Relaxed structures: Ge/MgS on In0.1875Al0.1875Ga0.625As(110)

Each layer is strained to the substrate's lattice, and an alloy is one quasirandom cell.

Bulk Ge, strained in its (110) plane (Ge4), relaxed in r2SCAN+rVV10:
{"group": "Imma", "cell": {"a": 3.972, "b": 4.055, "c": 5.735}, "sites": [["Ge", "4e", 0, 0.25, 0.1237]]}

A superlattice of the two layers (Ge16Mg8S8), relaxed in r2SCAN:
32
Lattice="4.0553 0 0 0 5.735 0 0 0 31.6548" pbc="T T T"
Ge 2.028 4.426 0.906
Ge 0 0.085 1.113
Ge 0 1.72 2.961
Ge 2.028 3.138 2.989
Ge 0 0.239 4.94
Ge 2.028 4.554 4.986
Ge 0 1.688 6.931
Ge 2.028 3.108 6.969
Ge 0 0.24 8.918
Ge 2.028 4.555 8.956
Ge 0 1.687 10.901
Ge 2.028 3.106 10.947
Ge 0 0.27 12.899
Ge 2.028 4.587 12.926
Ge 2.028 2.953 14.774
Ge 0 1.559 14.981
S 2.028 4.12 16.885
Mg 0 5.555 16.929
Mg 2.028 2.602 18.846
S 0 1.224 18.934
S 2.028 4.086 20.803
Mg 0 5.483 20.868
S 0 1.227 22.815
Mg 2.028 2.626 22.771
S 2.028 4.095 24.727
Mg 0 5.493 24.771
S 0 1.218 26.739
Mg 2.028 2.616 26.674
S 2.028 4.091 28.608
Mg 0 5.469 28.696
Mg 2.028 2.687 30.613
S 0 1.252 30.657
